Relaxed structures from a DFT study of these cases:
- MoOCl4 adsorbed on α-cristobalite SiO2(101) with 4.9 single silanols per nm²
- the reaction O-H* + MoOCl4 → O-MoCl4(OH)* on α-cristobalite SiO2(101) with 4.9 single silanols per nm²
- the reaction O-H* + MoOCl4 → O-MoOCl3* + HCl on α-cristobalite SiO2(101) with 4.9 single silanols per nm²

They can include metastable forms and reference structures, such as a clean host or a free molecule. Learned potentials proposed many of the starting structures, and made any amorphous part.

A slab (Cl4H16MoO65Si32), relaxed in r2SCAN+rVV10 with the first 40 atoms held:
118
Lattice="12.8567 0 0 -2.0524 12.6918 0 0 0 27.5" pbc="T T F"
H 7.08 2.814 6
H 3.353 5.987 6
H -0.375 9.16 6
H 8.755 12.333 6
H 1.73 0.184 6.474
H 10.859 3.357 6.474
H 7.132 6.53 6.474
H 3.405 9.703 6.474
O 5.86 1.102 7.332
O 2.133 4.275 7.332
O 11.262 7.448 7.332
O 7.535 10.621 7.332
Si 6.589 2.542 7.355
Si 2.862 5.715 7.355
Si -0.866 8.888 7.355
Si 8.264 12.061 7.355
Si 2.254 0.294 7.843
O 9.266 0.518 7.774
Si 11.383 3.467 7.843
O 5.539 3.691 7.774
Si 7.656 6.64 7.843
O 1.812 6.864 7.774
Si 3.929 9.813 7.843
O 10.942 10.037 7.774
O 0 2.816 7.898
O 9.129 5.989 7.898
O 5.402 9.162 7.898
O 1.675 12.335 7.898
Si 5.232 0.017 8.345
O 2.383 1.84 8.29
Si 1.505 3.19 8.345
O 11.512 5.013 8.29
Si 10.634 6.363 8.345
O 7.785 8.186 8.29
Si 6.907 9.536 8.345
O 4.058 11.358 8.29
O 7.806 2.577 8.414
O 4.078 5.75 8.414
O 0.351 8.923 8.414
O 9.48 12.096 8.414
Si 5.378 4.889 8.85
Si 9.106 1.719 8.854
O 10.407 2.676 8.863
O 6.676 5.851 8.865
Si 1.652 8.065 8.855
O 2.954 9.021 8.864
Si 10.779 11.238 8.855
O -0.775 12.193 8.864
O 5.255 0.674 9.815
O 1.521 3.836 9.823
O 10.655 7.012 9.82
O 6.893 10.182 9.825
O 5.19 4.282 10.334
O 8.925 1.148 10.354
O 1.482 7.49 10.357
O 10.579 10.669 10.355
Si 4.568 0.44 11.249
O 9.171 5.382 11.239
O 1.732 11.715 11.216
O 0.057 2.2 11.258
Si 0.85 3.612 11.269
Si 9.974 6.788 11.261
O 5.471 8.566 11.33
Si 6.247 9.99 11.285
O 3.538 1.642 11.569
O -0.153 4.834 11.598
O 8.968 8.011 11.58
O 5.238 11.197 11.635
Si 9.395 1.385 11.888
Si 5.663 4.5 11.867
Si 1.928 7.732 11.898
Si 11.062 10.889 11.887
O 7.139 3.917 12.133
O -0.322 10.283 12.121
O 10.859 0.767 12.156
O 9.529 2.957 12.233
O 5.766 6.08 12.187
O 3.399 7.127 12.189
O 2.052 9.303 12.233
O -1.679 12.457 12.251
O 5.721 0.478 12.38
Si 12.407 1.146 12.39
O 2.015 3.636 12.393
Si 8.68 4.322 12.372
O 11.13 6.803 12.392
Si 4.956 7.451 12.381
O 7.436 10.025 12.379
Si 1.221 10.679 12.36
Si 3.326 2.75 12.735
Si -0.398 5.951 12.749
Si 8.736 9.129 12.731
O 8.328 0.632 12.842
O 4.615 3.724 12.82
O 0.865 6.959 12.839
O 10.021 10.1 12.848
Si 4.997 12.336 12.773
O 8.899 4.998 13.837
O 1.438 11.381 13.813
O -0.212 1.812 13.857
O 5.29 8.015 13.901
H 6.242 8.198 14.043
O 2.973 2.019 14.145
O 8.303 8.401 14.125
H 0.692 1.766 14.195
H 9.798 4.955 14.19
O -0.748 5.233 14.166
H 2.311 11.267 14.213
O 4.612 11.687 14.206
H 3.368 1.156 14.316
H -0.318 4.397 14.371
H 8.678 7.543 14.351
H 5.196 11.095 14.693
Cl 3.485 5.759 15.197
Cl 2.768 8.873 15.498
Cl 6.504 6.378 16.174
Mo 4.518 7.545 16.193
Cl 5.768 9.505 16.469
O 4.079 7.302 17.766

A slab (Cl4H16MoO65Si32), relaxed in r2SCAN+rVV10 with the first 40 atoms held:
118
Lattice="12.8567 0 0 -2.0524 12.6918 0 0 0 27.5" pbc="T T F"
H 7.08 2.814 6
H 3.353 5.987 6
H -0.375 9.16 6
H 8.755 12.333 6
H 1.73 0.184 6.474
H 10.859 3.357 6.474
H 7.132 6.53 6.474
H 3.405 9.703 6.474
O 5.86 1.102 7.332
O 2.133 4.275 7.332
O 11.262 7.448 7.332
O 7.535 10.621 7.332
Si 6.589 2.542 7.355
Si 2.862 5.715 7.355
Si -0.866 8.888 7.355
Si 8.264 12.061 7.355
Si 2.254 0.294 7.843
O 9.266 0.518 7.774
Si 11.383 3.467 7.843
O 5.539 3.691 7.774
Si 7.656 6.64 7.843
O 1.812 6.864 7.774
Si 3.929 9.813 7.843
O 10.942 10.037 7.774
O 0 2.816 7.898
O 9.129 5.989 7.898
O 5.402 9.162 7.898
O 1.675 12.335 7.898
Si 5.232 0.017 8.345
O 2.383 1.84 8.29
Si 1.505 3.19 8.345
O 11.512 5.013 8.29
Si 10.634 6.363 8.345
O 7.785 8.186 8.29
Si 6.907 9.536 8.345
O 4.058 11.358 8.29
O 7.806 2.577 8.414
O 4.078 5.75 8.414
O 0.351 8.923 8.414
O 9.48 12.096 8.414
Si 9.105 1.722 8.852
O 10.409 2.674 8.865
Si 5.373 4.891 8.851
O 6.681 5.841 8.866
Si 1.653 8.066 8.852
O 2.954 9.023 8.863
Si 10.78 11.238 8.855
O -0.774 12.193 8.863
O 5.268 0.657 9.823
O 1.517 3.825 9.827
O 10.661 6.97 9.84
O 6.938 10.174 9.825
O 5.13 4.318 10.341
O 8.903 1.168 10.356
O 1.478 7.501 10.354
O 10.587 10.67 10.356
O 5.54 8.444 11.22
O 1.745 11.67 11.204
Si 4.59 0.389 11.256
O 0.086 2.158 11.264
Si 0.868 3.579 11.281
O 9.218 5.312 11.29
Si 10.022 6.721 11.299
Si 6.279 9.885 11.263
O 3.572 1.59 11.599
O -0.145 4.783 11.635
O 9.006 7.936 11.623
O 5.221 11.056 11.608
Si 9.376 1.331 11.894
Si 5.645 4.479 11.866
Si 1.963 7.713 11.886
Si 11.067 10.869 11.892
O 7.115 3.831 12.002
O 10.856 0.733 12.105
O 3.435 7.1 12.126
O -0.314 10.259 12.122
O 5.788 6.032 12.286
O 2.08 9.28 12.268
O -1.678 12.431 12.286
O 5.745 0.378 12.39
Si 12.395 1.117 12.385
O 9.464 2.879 12.364
O 2.044 3.586 12.39
Si 8.626 4.262 12.37
O 11.178 6.732 12.426
Si 4.989 7.433 12.371
O 7.438 9.924 12.391
Si 1.23 10.646 12.357
Si 5.008 12.197 12.739
O 8.338 0.49 12.806
Si 3.345 2.703 12.756
O 4.628 3.687 12.844
Si -0.327 5.91 12.794
O 0.909 6.948 12.832
Si 8.763 9.068 12.757
O 10.025 10.075 12.842
O 8.753 5.03 13.802
O 5.225 8.142 13.822
O 1.442 11.366 13.809
O 12.544 1.794 13.859
H 0.586 1.887 14.201
O 3.007 1.967 14.166
H 6.133 8.101 14.157
O 8.411 8.354 14.179
H 2.335 11.304 14.174
O 4.69 11.491 14.174
H 3.276 1.045 14.256
H 12.069 4.345 14.32
O -0.427 5.234 14.258
H 8.827 7.502 14.349
H 5.001 10.586 14.293
H 8.675 4.493 14.599
O 10.042 0.438 15.155
Cl 7.497 2.272 15.457
Cl 10.309 3.374 16.262
Mo 9.355 1.273 16.397
Cl 5.859 12.486 17.344
Cl 10.773 0.91 18.144

A slab (Cl4H16MoO65Si32), relaxed in r2SCAN+rVV10 with the first 40 atoms held:
118
Lattice="12.8567 0 0 -2.0524 12.6918 0 0 0 27.5" pbc="T T F"
H 7.08 2.814 6
H 3.353 5.987 6
H -0.375 9.16 6
H 8.755 12.333 6
H 1.73 0.184 6.474
H 10.859 3.357 6.474
H 7.132 6.53 6.474
H 3.405 9.703 6.474
O 5.86 1.102 7.332
O 2.133 4.275 7.332
O 11.262 7.448 7.332
O 7.535 10.621 7.332
Si 6.589 2.542 7.355
Si 2.862 5.715 7.355
Si -0.866 8.888 7.355
Si 8.264 12.061 7.355
Si 2.254 0.294 7.843
O 9.266 0.518 7.774
Si 11.383 3.467 7.843
O 5.539 3.691 7.774
Si 7.656 6.64 7.843
O 1.812 6.864 7.774
Si 3.929 9.813 7.843
O 10.942 10.037 7.774
O 0 2.816 7.898
O 9.129 5.989 7.898
O 5.402 9.162 7.898
O 1.675 12.335 7.898
Si 5.232 0.017 8.345
O 2.383 1.84 8.29
Si 1.505 3.19 8.345
O 11.512 5.013 8.29
Si 10.634 6.363 8.345
O 7.785 8.186 8.29
Si 6.907 9.536 8.345
O 4.058 11.358 8.29
O 7.806 2.577 8.414
O 4.078 5.75 8.414
O 0.351 8.923 8.414
O 9.48 12.096 8.414
Si 1.645 8.064 8.849
Si 9.105 1.719 8.856
O 10.408 2.674 8.864
Si 5.377 4.894 8.856
O 6.681 5.847 8.864
O 2.954 9.013 8.866
Si 10.782 11.239 8.853
O -0.774 12.196 8.862
O 5.261 0.652 9.826
O 1.536 3.833 9.822
O 10.654 7.006 9.823
O 6.937 10.143 9.84
O 1.391 7.49 10.337
O 8.915 1.155 10.359
O 5.179 4.347 10.365
O 10.608 10.673 10.355
O 0.076 2.15 11.211
O 9.216 5.33 11.237
O 1.8 11.627 11.229
Si 4.604 0.37 11.267
Si 0.863 3.564 11.256
Si 9.994 6.753 11.268
O 5.492 8.488 11.288
Si 6.296 9.897 11.298
O 3.556 1.55 11.612
O -0.158 4.763 11.602
O 8.977 7.954 11.619
O 5.281 11.113 11.618
Si 9.391 1.356 11.896
Si 5.649 4.515 11.907
Si 1.912 7.658 11.857
Si 11.085 10.882 11.89
O 3.382 7.012 11.983
O 10.867 0.75 12.131
O 7.133 3.929 12.121
O -0.298 10.272 12.135
O 9.501 2.919 12.288
O 2.057 9.21 12.277
O -1.656 12.448 12.275
O 5.764 0.403 12.393
Si 12.413 1.129 12.366
O 2.026 3.562 12.381
Si 8.677 4.304 12.377
O 5.724 6.063 12.375
O 11.165 6.762 12.383
Si 4.888 7.447 12.369
O 7.45 9.908 12.427
Si 1.256 10.609 12.376
Si 3.338 2.689 12.742
Si -0.388 5.884 12.749
O 8.348 0.56 12.842
O 4.624 3.665 12.827
O 0.893 6.87 12.84
Si 8.794 9.07 12.789
O 10.032 10.108 12.831
Si 5.037 12.239 12.757
O -0.226 1.849 13.816
O 8.863 5.01 13.836
O 4.995 8.227 13.794
O 1.498 11.301 13.833
H 0.67 1.798 14.176
O 2.986 1.993 14.173
H 9.765 5.033 14.183
O -0.73 5.158 14.165
O 8.665 8.366 14.237
H 2.409 11.269 14.158
O 4.691 11.517 14.175
H 3.354 1.119 14.344
H -0.438 4.245 14.281
H 8.509 7.417 14.257
H 5.082 10.648 14.324
O 2.957 5.381 14.541
H 4.87 7.742 14.618
Mo 2.81 5.372 16.185
Cl 1.209 3.79 16.581
Cl 1.238 6.952 16.63
Cl 4.373 6.982 16.804
Cl 4.346 3.857 16.913

A slab (Cl4H16MoO65Si32), relaxed in r2SCAN+rVV10 with the first 40 atoms held:
118
Lattice="12.8567 0 0 -2.0524 12.6918 0 0 0 27.5" pbc="T T F"
H 7.08 2.814 6
H 3.353 5.987 6
H -0.375 9.16 6
H 8.755 12.333 6
H 1.73 0.184 6.474
H 10.859 3.357 6.474
H 7.132 6.53 6.474
H 3.405 9.703 6.474
O 5.86 1.102 7.332
O 2.133 4.275 7.332
O 11.262 7.448 7.332
O 7.535 10.621 7.332
Si 6.589 2.542 7.355
Si 2.862 5.715 7.355
Si -0.866 8.888 7.355
Si 8.264 12.061 7.355
Si 2.254 0.294 7.843
O 9.266 0.518 7.774
Si 11.383 3.467 7.843
O 5.539 3.691 7.774
Si 7.656 6.64 7.843
O 1.812 6.864 7.774
Si 3.929 9.813 7.843
O 10.942 10.037 7.774
O 0 2.816 7.898
O 9.129 5.989 7.898
O 5.402 9.162 7.898
O 1.675 12.335 7.898
Si 5.232 0.017 8.345
O 2.383 1.84 8.29
Si 1.505 3.19 8.345
O 11.512 5.013 8.29
Si 10.634 6.363 8.345
O 7.785 8.186 8.29
Si 6.907 9.536 8.345
O 4.058 11.358 8.29
O 7.806 2.577 8.414
O 4.078 5.75 8.414
O 0.351 8.923 8.414
O 9.48 12.096 8.414
Si 10.774 11.235 8.844
Si 9.109 1.719 8.853
O 10.41 2.676 8.863
Si 5.378 4.892 8.856
O 6.68 5.846 8.864
Si 1.65 8.066 8.855
O 2.953 9.021 8.864
O -0.777 12.19 8.868
O 5.266 0.634 9.837
O 1.502 3.832 9.826
O 10.674 7.025 9.811
O 6.921 10.18 9.823
O 10.531 10.624 10.318
O 8.956 1.142 10.354
O 5.185 4.329 10.36
O 1.455 7.512 10.361
O 9.219 5.343 11.184
Si 9.995 6.761 11.243
Si 4.628 0.401 11.298
O 0.147 2.155 11.321
Si 0.884 3.601 11.292
O 5.491 8.526 11.266
Si 6.276 9.945 11.28
O 1.764 11.69 11.291
O 3.619 1.624 11.616
O 8.954 7.946 11.579
O 5.271 11.157 11.632
O -0.152 4.777 11.665
Si 11.055 10.792 11.834
Si 9.426 1.385 11.887
Si 5.685 4.538 11.89
Si 1.94 7.707 11.896
O -0.327 10.161 11.987
O 7.163 3.933 12.102
O 3.413 7.094 12.11
O 10.898 0.771 12.163
O 9.553 2.955 12.225
O -1.66 12.359 12.202
Si 8.706 4.322 12.339
O 5.789 6.102 12.275
O 2.049 9.266 12.318
O 5.78 0.404 12.428
Si 12.459 1.055 12.372
O 2.08 3.646 12.376
O 11.151 6.782 12.371
Si 4.953 7.479 12.387
O 7.457 9.96 12.385
Si 1.176 10.624 12.353
Si 3.38 2.758 12.747
Si 8.744 9.053 12.744
O 8.368 0.633 12.836
Si -0.39 5.937 12.779
O 0.896 6.915 12.845
O 10.047 10.014 12.826
Si 5.084 12.278 12.797
O 4.661 3.735 12.856
O 8.921 5.039 13.787
O 1.274 11.378 13.794
O -0.065 1.623 13.894
O 5.111 8.154 13.859
H 0.886 1.802 14.04
O 2.947 2.05 14.15
H 9.801 4.945 14.18
O -0.787 5.313 14.221
H 6.007 8.213 14.215
O 8.394 8.324 14.153
H 8.706 7.42 14.277
H 4.633 10.714 14.327
O 4.993 11.603 14.259
H 3.368 1.22 14.4
H 0.818 11 14.55
H -0.217 4.704 14.705
Cl 8.917 12.081 15.165
Cl 10.261 2.512 15.476
Mo 11.986 1.167 16.169
Cl -0.925 12.662 16.187
Cl 0.414 3.101 16.457
O 11.543 0.922 17.74

A slab (Cl4H16MoO65Si32), relaxed in r2SCAN+rVV10 with the first 40 atoms held:
118
Lattice="12.8567 0 0 -2.0524 12.6918 0 0 0 27.5" pbc="T T F"
H 7.08 2.814 6
H 3.353 5.987 6
H -0.375 9.16 6
H 8.755 12.333 6
H 1.73 0.184 6.474
H 10.859 3.357 6.474
H 7.132 6.53 6.474
H 3.405 9.703 6.474
O 5.86 1.102 7.332
O 2.133 4.275 7.332
O 11.262 7.448 7.332
O 7.535 10.621 7.332
Si 6.589 2.542 7.355
Si 2.862 5.715 7.355
Si -0.866 8.888 7.355
Si 8.264 12.061 7.355
Si 2.254 0.294 7.843
O 9.266 0.518 7.774
Si 11.383 3.467 7.843
O 5.539 3.691 7.774
Si 7.656 6.64 7.843
O 1.812 6.864 7.774
Si 3.929 9.813 7.843
O 10.942 10.037 7.774
O 0 2.816 7.898
O 9.129 5.989 7.898
O 5.402 9.162 7.898
O 1.675 12.335 7.898
Si 5.232 0.017 8.345
O 2.383 1.84 8.29
Si 1.505 3.19 8.345
O 11.512 5.013 8.29
Si 10.634 6.363 8.345
O 7.785 8.186 8.29
Si 6.907 9.536 8.345
O 4.058 11.358 8.29
O 7.806 2.577 8.414
O 4.078 5.75 8.414
O 0.351 8.923 8.414
O 9.48 12.096 8.414
Si 9.105 1.719 8.856
O 10.408 2.674 8.864
Si 5.377 4.894 8.856
O 6.681 5.846 8.865
Si 1.647 8.064 8.851
O 2.953 9.015 8.866
Si 10.782 11.239 8.853
O -0.774 12.196 8.862
O 5.255 0.649 9.829
O 1.532 3.841 9.816
O 10.648 7.001 9.825
O 6.942 10.155 9.834
O 1.413 7.487 10.341
O 8.913 1.159 10.361
O 5.175 4.347 10.365
O 10.608 10.676 10.355
O 0.055 2.159 11.192
Si 0.844 3.572 11.242
O 9.184 5.342 11.241
O 5.452 8.517 11.248
Si 4.597 0.388 11.274
Si 9.976 6.758 11.267
Si 6.28 9.913 11.282
O 1.774 11.655 11.25
O 3.573 1.589 11.618
O -0.178 4.772 11.581
O 8.968 7.969 11.609
O 5.275 11.138 11.597
Si 9.379 1.367 11.9
Si 5.633 4.54 11.908
Si 1.903 7.666 11.872
Si 11.071 10.894 11.894
O 10.855 0.768 12.145
O 7.107 3.933 12.143
O 3.374 7.028 12.052
O -0.316 10.284 12.158
O 9.48 2.932 12.289
O 5.737 6.098 12.336
O 2.038 9.224 12.274
O -1.669 12.463 12.269
O 5.756 0.412 12.402
Si 12.404 1.146 12.359
O 2.001 3.568 12.368
Si 8.652 4.315 12.384
O 11.141 6.759 12.388
Si 4.896 7.478 12.358
O 7.424 9.907 12.42
Si 1.239 10.623 12.39
Si 3.323 2.724 12.747
Si -0.407 5.882 12.74
O 8.338 0.569 12.847
O 4.582 3.735 12.842
O 0.869 6.874 12.835
Si 8.775 9.08 12.782
O 10.006 10.129 12.828
Si 5.031 12.245 12.753
O -0.216 1.878 13.801
O 8.844 5.019 13.842
O 5.073 8.269 13.77
O 1.491 11.297 13.854
H 0.687 1.827 14.145
O -0.741 5.134 14.149
O 2.971 2.019 14.175
H -0.474 4.209 14.221
H 9.747 5.043 14.185
H 8.492 7.423 14.246
O 8.654 8.372 14.228
H 2.407 11.274 14.165
O 4.689 11.499 14.16
H 3.345 1.147 14.344
H 5.069 10.62 14.285
H 5.027 7.746 14.58
O 2.194 4.912 14.887
Cl 2.43 7.903 15.764
Cl 4.898 5.991 16.083
Mo 2.599 5.683 16.286
Cl 0.63 5.885 17.4
Cl 3.152 3.99 17.709

A slab (H16O64Si32), relaxed in r2SCAN+rVV10 with the first 40 atoms held:
112
Lattice="12.8567 0 0 -2.0524 12.6918 0 0 0 27.5" pbc="T T F"
H 7.08 2.814 6
H 3.353 5.987 6
H -0.375 9.16 6
H 8.755 12.333 6
H 1.73 0.184 6.474
H 10.859 3.357 6.474
H 7.132 6.53 6.474
H 3.405 9.703 6.474
O 5.86 1.102 7.332
O 2.133 4.275 7.332
O 11.262 7.448 7.332
O 7.535 10.621 7.332
Si 6.589 2.542 7.355
Si 2.862 5.715 7.355
Si -0.866 8.888 7.355
Si 8.264 12.061 7.355
Si 2.254 0.294 7.843
O 9.266 0.518 7.774
Si 11.383 3.467 7.843
O 5.539 3.691 7.774
Si 7.656 6.64 7.843
O 1.812 6.864 7.774
Si 3.929 9.813 7.843
O 10.942 10.037 7.774
O 0 2.816 7.898
O 9.129 5.989 7.898
O 5.402 9.162 7.898
O 1.675 12.335 7.898
Si 5.232 0.017 8.345
O 2.383 1.84 8.29
Si 1.505 3.19 8.345
O 11.512 5.013 8.29
Si 10.634 6.363 8.345
O 7.785 8.186 8.29
Si 6.907 9.536 8.345
O 4.058 11.358 8.29
O 7.806 2.577 8.414
O 4.078 5.75 8.414
O 0.351 8.923 8.414
O 9.48 12.096 8.414
Si 9.106 1.719 8.853
O 10.407 2.675 8.864
Si 5.378 4.892 8.853
O 6.679 5.848 8.864
Si 1.65 8.065 8.854
O 2.952 9.021 8.863
Si 10.78 11.238 8.854
O -0.775 12.194 8.863
O 5.248 0.659 9.823
O 1.521 3.833 9.823
O 10.65 7.006 9.823
O 6.919 10.177 9.825
O 8.918 1.148 10.353
O 5.188 4.315 10.351
O 1.462 7.493 10.353
O 10.59 10.667 10.353
O 0.042 2.193 11.244
O 9.166 5.37 11.242
O 1.717 11.711 11.245
Si 4.563 0.431 11.261
Si 0.837 3.605 11.261
Si 9.965 6.779 11.26
O 5.441 8.542 11.254
Si 6.238 9.953 11.266
O 3.553 1.649 11.581
O -0.172 4.823 11.584
O 8.959 8.001 11.582
O 5.235 11.175 11.593
Si 9.377 1.375 11.891
Si 5.647 4.541 11.889
Si 1.919 7.716 11.893
Si 11.049 10.891 11.892
O 10.845 0.768 12.162
O 9.495 2.945 12.248
O 7.117 3.936 12.158
O 5.763 6.11 12.245
O 3.388 7.109 12.161
O -0.338 10.284 12.158
O 2.035 9.284 12.254
O -1.69 12.46 12.252
O 5.719 0.454 12.393
Si 12.394 1.148 12.384
O 1.993 3.624 12.393
Si 8.664 4.322 12.381
O 11.12 6.795 12.394
Si 4.936 7.488 12.386
O 7.396 9.97 12.397
Si 1.21 10.665 12.383
Si 3.319 2.762 12.738
Si -0.41 5.936 12.74
Si 8.723 9.11 12.741
Si 4.995 12.292 12.744
O 8.313 0.602 12.834
O 4.586 3.762 12.832
O 0.856 6.937 12.834
O 9.988 10.114 12.835
O -0.221 1.825 13.846
O 8.903 5 13.843
O 1.448 11.345 13.845
O 5.174 8.151 13.855
O 2.97 2.028 14.15
H 0.688 1.783 14.177
H 9.81 4.952 14.178
O -0.761 5.205 14.153
H 6.083 8.115 14.183
O 8.377 8.376 14.152
H 2.352 11.294 14.185
O 4.64 11.575 14.162
H 3.363 1.165 14.318
H -0.357 4.35 14.331
H 8.774 7.515 14.322
H 5.084 10.749 14.379

A slab (H16O64Si32), relaxed in r2SCAN+rVV10 with the first 40 atoms held:
112
Lattice="12.8567 0 0 -2.0524 12.6918 0 0 0 27.5" pbc="T T F"
H 7.08 2.814 6
H 3.353 5.987 6
H -0.375 9.16 6
H 8.755 12.333 6
H 1.73 0.184 6.474
H 10.859 3.357 6.474
H 7.132 6.53 6.474
H 3.405 9.703 6.474
O 5.86 1.102 7.332
O 2.133 4.275 7.332
O 11.262 7.448 7.332
O 7.535 10.621 7.332
Si 6.589 2.542 7.355
Si 2.862 5.715 7.355
Si -0.866 8.888 7.355
Si 8.264 12.061 7.355
Si 2.254 0.294 7.843
O 9.266 0.518 7.774
Si 11.383 3.467 7.843
O 5.539 3.691 7.774
Si 7.656 6.64 7.843
O 1.812 6.864 7.774
Si 3.929 9.813 7.843
O 10.942 10.037 7.774
O 0 2.816 7.898
O 9.129 5.989 7.898
O 5.402 9.162 7.898
O 1.675 12.335 7.898
Si 5.232 0.017 8.345
O 2.383 1.84 8.29
Si 1.505 3.19 8.345
O 11.512 5.013 8.29
Si 10.634 6.363 8.345
O 7.785 8.186 8.29
Si 6.907 9.536 8.345
O 4.058 11.358 8.29
O 7.806 2.577 8.414
O 4.078 5.75 8.414
O 0.351 8.923 8.414
O 9.48 12.096 8.414
Si 1.65 8.066 8.848
Si 9.104 1.719 8.857
O 10.408 2.673 8.865
Si 5.374 4.893 8.852
O 6.681 5.843 8.866
O 2.954 9.018 8.864
Si 10.782 11.239 8.85
O -0.774 12.195 8.863
O 5.272 0.665 9.819
O 1.512 3.831 9.826
O 10.667 6.979 9.835
O 6.946 10.148 9.839
O 1.438 7.494 10.34
O 10.606 10.659 10.348
O 8.905 1.156 10.359
O 5.14 4.339 10.351
O 5.512 8.455 11.249
O 1.791 11.659 11.209
Si 4.613 0.392 11.26
O 0.085 2.17 11.265
Si 0.87 3.586 11.284
O 9.215 5.322 11.28
Si 10.024 6.726 11.288
Si 6.296 9.872 11.286
O 3.582 1.579 11.612
O -0.141 4.791 11.648
O 9.005 7.94 11.615
O 5.275 11.073 11.633
Si 9.395 1.332 11.896
Si 5.659 4.482 11.876
Si 1.957 7.69 11.859
Si -1.745 10.879 11.871
O 7.133 3.848 12.005
O 3.421 7.034 12.03
O 10.871 0.717 12.093
O -0.276 10.26 12.111
O 2.114 9.252 12.243
O -1.643 12.441 12.249
O 9.495 2.887 12.324
O 5.794 6.036 12.331
O 5.778 0.395 12.38
Si 12.407 1.114 12.379
O 2.055 3.589 12.381
Si 8.651 4.259 12.373
O 11.174 6.74 12.42
Si 4.949 7.413 12.359
O 7.45 9.863 12.424
Si 1.275 10.627 12.353
O 8.364 0.514 12.84
Si 3.352 2.705 12.756
O 4.638 3.685 12.842
Si -0.331 5.921 12.801
O 0.915 6.948 12.836
Si 8.819 9.071 12.756
O 10.068 10.091 12.83
Si 5.037 12.217 12.756
O 5.09 8.135 13.818
O 1.492 11.32 13.813
O 12.546 1.756 13.861
O 8.821 4.869 13.868
H 8.652 5.807 14.008
H 0.582 1.903 14.198
O 3.004 1.988 14.173
O 8.635 8.322 14.199
H 2.396 11.285 14.158
O 4.673 11.508 14.178
H 3.308 1.082 14.298
O -0.435 5.283 14.279
H 5.038 10.63 14.33
H 11.808 4.556 14.415
H 5.74 7.773 14.424
H 9.333 8.456 14.843

A slab (Cl3H15MoO65Si32), relaxed in r2SCAN+rVV10 with the first 40 atoms held:
116
Lattice="12.8567 0 0 -2.0524 12.6918 0 0 0 27.5" pbc="T T F"
H 7.08 2.814 6
H 3.353 5.987 6
H -0.375 9.16 6
H 8.755 12.333 6
H 1.73 0.184 6.474
H 10.859 3.357 6.474
H 7.132 6.53 6.474
H 3.405 9.703 6.474
O 5.86 1.102 7.332
O 2.133 4.275 7.332
O 11.262 7.448 7.332
O 7.535 10.621 7.332
Si 6.589 2.542 7.355
Si 2.862 5.715 7.355
Si -0.866 8.888 7.355
Si 8.264 12.061 7.355
Si 2.254 0.294 7.843
O 9.266 0.518 7.774
Si 11.383 3.467 7.843
O 5.539 3.691 7.774
Si 7.656 6.64 7.843
O 1.812 6.864 7.774
Si 3.929 9.813 7.843
O 10.942 10.037 7.774
O 0 2.816 7.898
O 9.129 5.989 7.898
O 5.402 9.162 7.898
O 1.675 12.335 7.898
Si 5.232 0.017 8.345
O 2.383 1.84 8.29
Si 1.505 3.19 8.345
O 11.512 5.013 8.29
Si 10.634 6.363 8.345
O 7.785 8.186 8.29
Si 6.907 9.536 8.345
O 4.058 11.358 8.29
O 7.806 2.577 8.414
O 4.078 5.75 8.414
O 0.351 8.923 8.414
O 9.48 12.096 8.414
Si 5.372 4.892 8.848
Si 9.105 1.718 8.852
O 10.405 2.677 8.865
O 6.682 5.839 8.867
Si 1.653 8.065 8.854
O 2.954 9.023 8.862
Si 10.781 11.239 8.855
O -0.774 12.194 8.863
O 5.265 0.664 9.82
O 1.539 3.837 9.818
O 10.64 6.966 9.847
O 6.925 10.186 9.818
O 5.122 4.319 10.336
O 8.916 1.141 10.351
O 1.482 7.495 10.355
O 10.597 10.674 10.359
O 0.072 2.171 11.212
O 5.544 8.47 11.24
O 1.777 11.671 11.222
Si 4.6 0.403 11.261
Si 0.865 3.585 11.257
Si 10.026 6.761 11.325
Si 6.275 9.916 11.263
O 9.2 5.36 11.352
O 3.57 1.596 11.601
O -0.146 4.794 11.592
O 5.224 11.091 11.615
O 9.03 7.982 11.67
Si 9.396 1.32 11.887
Si 5.63 4.489 11.859
Si 1.97 7.701 11.889
Si 11.092 10.893 11.889
O 7.102 3.83 11.982
O 10.879 0.741 12.118
O 3.448 7.097 12.126
O -0.295 10.274 12.123
O 9.485 2.889 12.288
Si 8.612 4.237 12.34
O 5.803 6.04 12.271
O 2.082 9.266 12.27
O -1.642 12.46 12.26
O 5.765 0.425 12.384
Si 12.422 1.139 12.361
O 2.023 3.585 12.384
O 11.196 6.748 12.437
Si 5 7.442 12.379
O 7.45 9.978 12.368
Si 1.252 10.644 12.37
O 8.362 0.507 12.825
Si 3.333 2.714 12.752
O 4.609 3.708 12.835
Si -0.324 5.89 12.78
O 0.924 6.918 12.832
Si 8.769 9.138 12.779
Si 5.016 12.232 12.75
O 10.046 10.126 12.856
O -0.232 1.849 13.813
O 5.238 8.122 13.839
O 1.47 11.349 13.824
O 8.685 4.838 13.871
H 0.661 1.814 14.182
O 2.983 1.99 14.165
H -0.472 4.189 14.23
O -0.499 5.152 14.205
H 6.151 8.123 14.16
O 8.353 8.505 14.213
H 2.366 11.29 14.185
O 4.65 11.538 14.176
H 3.335 1.106 14.316
H 5.064 10.695 14.387
H 8.943 7.901 14.683
Cl 7.151 2.825 15.222
O 10.227 3.233 15.587
Mo 8.919 4.242 15.627
Cl 9.8 6.337 16.09
Cl 8.257 4.211 17.822
